Relaxed structures from a DFT study of the etch step (*Si)2(*SiCl)Si• + Br2(g) → (*Si)2(*SiCl)SiBr + Br(g) (the dangling bond taking Br from Br2) on Si(100)-(2×1), with one Cl on each dimer atom

They can include metastable forms and reference structures, such as a clean host or a free molecule. Learned potentials proposed many of the starting structures, and made any amorphous part.

A slab (Br2Cl7H16Si56, net moment 1 μB), relaxed in r2SCAN+rVV10 with the first 32 atoms held:
81
Lattice="10.8715 0 0 0 10.8715 0 0 0 27.5" pbc="T T F"
H 0.805 0.805 6.004
H 6.24 0.804 6
H 1.913 1.913 6.004
H 7.35 1.914 6
H 3.523 3.523 6.004
H 8.958 3.522 6
H 4.63 4.63 6.004
H 10.068 4.632 6
H 0.804 6.24 6
H 6.241 6.241 6.004
H 1.914 7.35 6
H 7.348 7.348 6.004
H 3.522 8.958 6
H 8.959 8.959 6.004
H 4.632 10.068 6
H 10.066 10.066 6.004
Si 0 0 6.927
Si 5.436 0 6.927
Si 2.718 2.718 6.927
Si 8.154 2.718 6.927
Si 0 5.436 6.927
Si 5.436 5.436 6.927
Si 2.718 8.154 6.927
Si 8.154 8.154 6.927
Si 4.077 1.359 8.286
Si 9.513 1.359 8.286
Si 1.359 4.077 8.286
Si 6.795 4.077 8.286
Si 4.077 6.795 8.286
Si 9.513 6.795 8.286
Si 1.359 9.513 8.286
Si 6.795 9.513 8.286
Si 8.132 0.022 9.642
Si 5.457 2.697 9.643
Si 10.85 2.74 9.642
Si 8.176 5.414 9.644
Si 2.697 5.457 9.643
Si 0.023 8.131 9.642
Si 5.414 8.175 9.642
Si 2.739 10.851 9.644
Si 1.359 1.362 10.923
Si 4.077 4.078 10.924
Si 6.794 6.796 10.923
Si 9.514 9.512 10.919
Si 6.795 1.359 11.076
Si 9.515 4.077 11.078
Si 1.359 6.792 11.077
Si 4.077 9.511 11.076
Si 0 -0.001 12.24
Si 2.718 2.721 12.249
Si 5.436 5.435 12.248
Si 8.156 8.154 12.241
Si 8.154 2.718 12.473
Si 0 5.438 12.479
Si 2.716 8.152 12.473
Si 5.437 10.869 12.47
Si 9.578 1.291 13.719
Si 4.01 1.417 13.72
Si 1.417 4.006 13.736
Si 6.733 4.144 13.726
Si 4.145 6.736 13.729
Si 9.445 6.863 13.725
Si 6.862 9.447 13.72
Si 1.29 9.576 13.72
Si 2.216 0.494 14.936
Si 0.502 2.199 14.941
Si 4.944 3.202 14.935
Si 3.235 4.918 14.928
Si 7.655 5.938 14.946
Si 5.947 7.653 14.943
Si 10.366 8.661 14.937
Si 8.656 10.37 14.935
Cl 0.018 2.69 16.871
Cl 5.449 2.698 16.862
Cl 8.169 5.441 16.871
Cl 5.471 8.177 16.874
Cl 10.86 8.165 16.865
Cl 2.716 10.868 16.867
Cl 8.164 10.87 16.868
Br 2.841 5.509 17.067
Br 0.738 5.395 19.129
